Relaxed surfaces of HfPt3 (Pm-3m)

Miller indices refer to the conventional cell with roughly a = 4.0 Å. A slab's termination, or an adsorbate's site, needn't be the most stable one. Unless it was free, the lattice is the bulk crystal's, which may come from another functional.

A (111) slab (4 Hf and 12 Pt atoms), relaxed in r2SCAN:
16
Lattice="5.6664 0 0 2.8332 4.9073 0 0 0 21.9399" pbc="T T F"
Pt 1.444 0.834 7.508
Pt 4.223 0.834 7.508
Pt 2.833 3.24 7.508
Hf 5.666 3.272 7.588
Hf 2.833 1.636 9.69
Pt 5.666 1.634 9.825
Pt 4.248 4.09 9.825
Pt 7.084 4.09 9.825
Pt 2.833 0.002 12.115
Pt 1.418 2.453 12.115
Pt 4.248 2.453 12.115
Hf 0 0 12.25
Pt 1.389 0.802 14.432
Pt 4.277 0.802 14.432
Pt 2.833 3.303 14.432
Hf 5.666 3.272 14.352

A (111) slab with CO added as an adsorbate (1 C, 12 Hf, 1 O and 36 Pt atoms), relaxed in r2SCAN with the first 24 atoms held:
50
Lattice="8.4996 4.9073 0 0 9.8145 0 0 0 21.9399" pbc="T T F"
Pt 1.444 0.834 6.258
Pt 2.833 3.24 6.258
Hf 0 3.272 6.338
Hf 5.666 3.272 6.338
Pt 1.389 5.741 6.258
Pt 4.277 5.741 6.258
Pt 7.056 5.741 6.258
Pt 0 8.147 6.258
Pt 5.666 8.147 6.258
Hf 2.833 8.179 6.338
Pt 4.223 10.648 6.258
Pt 7.11 10.648 6.258
Hf 2.833 1.636 8.44
Hf 0 6.543 8.44
Hf 5.666 6.543 8.44
Pt 0 1.634 8.575
Pt 1.418 4.09 8.575
Pt 4.248 4.09 8.575
Pt 7.084 4.09 8.575
Pt 2.833 6.541 8.575
Pt 1.415 8.997 8.575
Pt 4.251 8.997 8.575
Pt 7.082 8.997 8.575
Pt 5.666 11.449 8.575
Pt 1.408 2.441 10.874
Pt 4.244 2.451 10.869
Pt -0.001 4.912 10.869
Pt 5.68 4.907 10.874
Pt 7.09 7.348 10.874
Pt 1.409 7.374 10.874
Pt 4.253 7.358 10.869
Pt 2.817 9.814 10.874
Pt 7.089 12.281 10.874
Hf 2.832 4.907 10.992
Hf 8.499 4.907 10.957
Hf 5.665 9.814 10.992
Hf 5.605 3.237 13.079
Hf 2.891 8.144 13.08
Hf 8.498 8.247 13.08
Pt 1.405 0.812 13.229
Pt 2.818 3.303 13.191
Pt 1.45 5.721 13.191
Pt 4.227 5.697 13.191
Pt 7.091 5.719 13.227
Pt 5.679 8.211 13.191
Pt 4.269 10.604 13.192
Pt 7.047 10.628 13.191
Pt 8.497 13.096 13.228
C 8.498 14.718 14.585
O 8.494 14.717 15.767

A (111) slab with CO added as an adsorbate (1 C, 12 Hf, 1 O and 36 Pt atoms), relaxed in r2SCAN with the first 24 atoms held:
50
Lattice="8.4996 4.9073 0 0 9.8145 0 0 0 21.9399" pbc="T T F"
Pt 1.444 0.834 6.258
Pt 2.833 3.24 6.258
Hf 0 3.272 6.338
Hf 5.666 3.272 6.338
Pt 1.389 5.741 6.258
Pt 4.277 5.741 6.258
Pt 7.056 5.741 6.258
Pt 0 8.147 6.258
Pt 5.666 8.147 6.258
Hf 2.833 8.179 6.338
Pt 4.223 10.648 6.258
Pt 7.11 10.648 6.258
Hf 2.833 1.636 8.44
Hf 0 6.543 8.44
Hf 5.666 6.543 8.44
Pt 0 1.634 8.575
Pt 1.418 4.09 8.575
Pt 4.248 4.09 8.575
Pt 7.084 4.09 8.575
Pt 2.833 6.541 8.575
Pt 1.415 8.997 8.575
Pt 4.251 8.997 8.575
Pt 7.082 8.997 8.575
Pt 5.666 11.449 8.575
Pt 1.42 2.459 10.863
Pt 4.252 2.455 10.864
Pt -0.001 4.918 10.87
Pt 5.685 4.904 10.876
Pt 7.101 7.335 10.881
Pt 1.403 7.389 10.881
Pt 4.258 7.355 10.87
Pt 2.84 9.815 10.863
Pt 7.09 12.285 10.876
Hf 0.014 0.008 10.962
Hf 2.838 4.917 10.989
Hf 5.677 9.813 10.989
Pt 1.429 0.825 13.145
Hf 5.592 3.228 13.077
Hf 0.008 3.315 13.091
Hf 2.875 8.164 13.091
Pt 2.829 3.312 13.181
Pt 1.447 5.719 13.188
Pt 4.223 5.705 13.191
Pt 7.095 5.741 13.246
Pt 0.02 8.181 13.246
Pt 5.676 8.208 13.188
Pt 4.283 10.608 13.181
Pt 7.052 10.62 13.191
C 7.773 4.488 14.684
O 7.725 4.459 15.856

A (111) slab with CO added as an adsorbate (1 C, 12 Hf, 1 O and 36 Pt atoms), relaxed in r2SCAN with the first 24 atoms held:
50
Lattice="8.4996 4.9073 0 0 9.8145 0 0 0 21.9399" pbc="T T F"
Pt 1.444 0.834 6.258
Pt 2.833 3.24 6.258
Hf 0 3.272 6.338
Hf 5.666 3.272 6.338
Pt 1.389 5.741 6.258
Pt 4.277 5.741 6.258
Pt 7.056 5.741 6.258
Pt 0 8.147 6.258
Pt 5.666 8.147 6.258
Hf 2.833 8.179 6.338
Pt 4.223 10.648 6.258
Pt 7.11 10.648 6.258
Hf 2.833 1.636 8.44
Hf 0 6.543 8.44
Hf 5.666 6.543 8.44
Pt 0 1.634 8.575
Pt 1.418 4.09 8.575
Pt 4.248 4.09 8.575
Pt 7.084 4.09 8.575
Pt 2.833 6.541 8.575
Pt 1.415 8.997 8.575
Pt 4.251 8.997 8.575
Pt 7.082 8.997 8.575
Pt 5.666 11.449 8.575
Pt 1.386 2.407 10.911
Pt 4.231 2.443 10.865
Pt 0.012 4.9 10.865
Pt 5.66 4.911 10.857
Pt 1.419 7.354 10.864
Pt 4.25 7.375 10.865
Pt 7.079 7.366 10.864
Pt 2.778 9.811 10.911
Pt 7.082 12.261 10.857
Hf 2.83 4.902 10.987
Hf 8.471 4.89 10.957
Hf 5.661 9.814 10.986
Hf 5.662 3.269 13.087
Pt 7.092 5.71 13.144
Hf 2.883 8.146 13.087
Hf 8.496 8.237 13.087
Pt 8.491 13.101 13.144
Pt 2.866 3.336 13.185
Pt 1.458 5.722 13.184
Pt 4.238 5.723 13.171
Pt 5.685 8.216 13.185
Pt 4.323 10.629 13.186
Pt 7.075 10.622 13.171
Pt 1.508 0.87 13.326
C 1.241 0.716 15.151
O 1.076 0.621 16.28
